Relaxed crystal structures

HfOS (P4/nmm), relaxed in r2SCAN:
{"group": "P4/nmm", "origin": 2, "cell": {"a": 3.568, "c": 6.355}, "sites": [["Hf", "2c", 0.25, 0.25, 0.1962], ["S", "2c", 0.25, 0.25, 0.6291], ["O", "2a", 0.75, 0.25, 0]]}

HfOS (P4/nmm), relaxed in HSEsol:
{"group": "P4/nmm", "origin": 2, "cell": {"a": 3.534, "c": 6.3}, "sites": [["Hf", "2c", 0.25, 0.25, 0.1964], ["S", "2c", 0.25, 0.25, 0.6278], ["O", "2a", 0.75, 0.25, 0]]}

Tl4Hf3O12 (P-1), relaxed in r2SCAN:
{"group": "P-1", "cell": {"a": 6.325, "b": 6.224, "c": 6.633, "alpha": 99.27, "beta": 99.64, "gamma": 97.1}, "sites": [["Hf", "1a", 0, 0, 0], ["Hf", "2i", 0.6012, 0.3007, 0.1274], ["Tl", "2i", 0.1433, 0.5954, 0.3164], ["Tl", "2i", 0.2945, 0.1257, 0.5979], ["O", "2i", 0.3231, 0.0853, 0.9779], ["O", "2i", 0.9258, 0.3063, 0.1078], ["O", "2i", 0.0725, 0.9327, 0.3007], ["O", "2i", 0.5811, 0.1764, 0.3989], ["O", "2i", 0.4157, 0.5634, 0.155], ["O", "2i", 0.2011, 0.4363, 0.6025]]}

Ag2HfO3 (P63/mcm), relaxed in r2SCAN:
{"group": "P6_3/mcm", "cell": {"a": 5.711, "c": 12.836}, "sites": [["Ag", "6g", 0.3776, 0, 0.25], ["Ag", "2b", 0, 0, 0], ["Hf", "4d", "1/3", "2/3", 0], ["O", "12k", 0.3932, 0, 0.0883]]}

Pb7Hf3O20 (P2/c), relaxed in r2SCAN:
{"group": "P2/c", "cell": {"a": 24.94, "b": 5.906, "c": 5.398, "beta": 89.94}, "sites": [["Hf", "2e", 0, 0.1685, 0.25], ["Hf", "4g", 0.2992, 0.3314, 0.7485], ["Pb", "4g", 0.0989, 0.3217, 0.7459], ["Pb", "4g", 0.2003, 0.1783, 0.2454], ["Pb", "4g", 0.3981, 0.1789, 0.2523], ["Pb", "2f", 0.5, 0.6824, 0.25], ["O", "4g", 0.0534, 0.3866, 0.4077], ["O", "4g", 0.0428, 0.1036, 0.927], ["O", "4g", 0.1514, 0.0897, 0.5621], ["O", "4g", 0.1478, 0.4103, 0.0622], ["O", "4g", 0.2458, 0.1134, 0.9068], ["O", "4g", 0.2564, 0.3963, 0.4259], ["O", "4g", 0.3524, 0.1131, 0.5898], ["O", "4g", 0.3421, 0.3972, 0.0706], ["O", "4g", 0.4519, 0.4081, 0.4304], ["O", "4g", 0.4463, 0.0919, 0.934]]}

Pb2HfO6 (P2/c), relaxed in r2SCAN:
{"group": "P2/c", "cell": {"a": 14.955, "b": 5.903, "c": 5.388, "beta": 89.8}, "sites": [["Pb", "2e", 0, 0.1752, 0.25], ["Hf", "4g", 0.1646, 0.3313, 0.751], ["Pb", "4g", 0.3298, 0.1794, 0.2537], ["Pb", "2f", 0.5, 0.683, 0.25], ["O", "4g", 0.0774, 0.111, 0.9156], ["O", "4g", 0.0922, 0.3981, 0.4301], ["O", "4g", 0.254, 0.1138, 0.5924], ["O", "4g", 0.2362, 0.3975, 0.0731], ["O", "4g", 0.4196, 0.4087, 0.4313], ["O", "4g", 0.4104, 0.0914, 0.9353]]}

Pb3Hf2O10 (Pbcn), relaxed in r2SCAN:
{"group": "Pbcn", "cell": {"a": 24.913, "b": 5.875, "c": 5.366}, "sites": [["Pb", "4c", 0, 0.1853, 0.25], ["Pb", "8d", 0.1026, 0.3186, 0.7522], ["Hf", "8d", 0.2023, 0.1689, 0.2464], ["O", "8d", 0.0484, 0.0903, 0.9314], ["O", "8d", 0.054, 0.4102, 0.4352], ["O", "8d", 0.1486, 0.3872, 0.0901], ["O", "8d", 0.1586, 0.1013, 0.5676], ["O", "8d", 0.2551, 0.387, 0.4162]]}

Pb3Hf2O10 (P21/c), relaxed in r2SCAN:
{"group": "P2_1/c", "cell": {"a": 26.554, "b": 5.214, "c": 5.493, "beta": 96.49}, "sites": [["Hf", "4e", 0.0514, 0.0282, 0.2005], ["Pb", "4e", 0.1434, 0.9791, 0.7923], ["Pb", "4e", 0.2532, 0.0194, 0.1995], ["Pb", "4e", 0.3503, 0.9758, 0.8072], ["Hf", "4e", 0.4572, 0.0364, 0.2188], ["O", "4e", 0.0124, 0.3085, 0.3661], ["O", "4e", 0.178, 0.6454, 0.6615], ["O", "4e", 0.2182, 0.35, 0.3338], ["O", "4e", 0.3917, 0.6833, 0.6463], ["O", "4e", 0.4186, 0.3025, 0.3889], ["O", "4e", 0.082, 0.7274, 0.4301], ["O", "4e", 0.1042, 0.2224, 0.5187], ["O", "4e", 0.2915, 0.7623, 0.463], ["O", "4e", 0.3137, 0.2577, 0.563], ["O", "4e", 0.49, 0.754, 0.4643]]}

Pb3Hf2O10 (Pca21), relaxed in r2SCAN:
{"group": "Pca2_1", "cell": {"a": 5.86, "b": 24.972, "c": 5.358}, "sites": [["Hf", "4a", 0.9173, 0.0478, 0.25], ["Hf", "4a", 0.08, 0.1433, 0.7522], ["Pb", "4a", 0.9328, 0.2429, 0.2465], ["Pb", "4a", 0.0626, 0.3453, 0.7496], ["Pb", "4a", 0.9381, 0.4486, 0.249], ["O", "4a", 0.1363, 0.9953, 0.4196], ["O", "4a", 0.1359, 0.1007, 0.0835], ["O", "4a", 0.8619, 0.0909, 0.5787], ["O", "4a", 0.8625, 0.1971, 0.908], ["O", "4a", 0.1495, 0.1869, 0.4316], ["O", "4a", 0.1618, 0.2967, 0.0661], ["O", "4a", 0.8372, 0.2918, 0.5615], ["O", "4a", 0.8417, 0.4009, 0.9289], ["O", "4a", 0.1589, 0.3931, 0.4296], ["O", "4a", 0.1611, 0.5032, 0.0663]]}
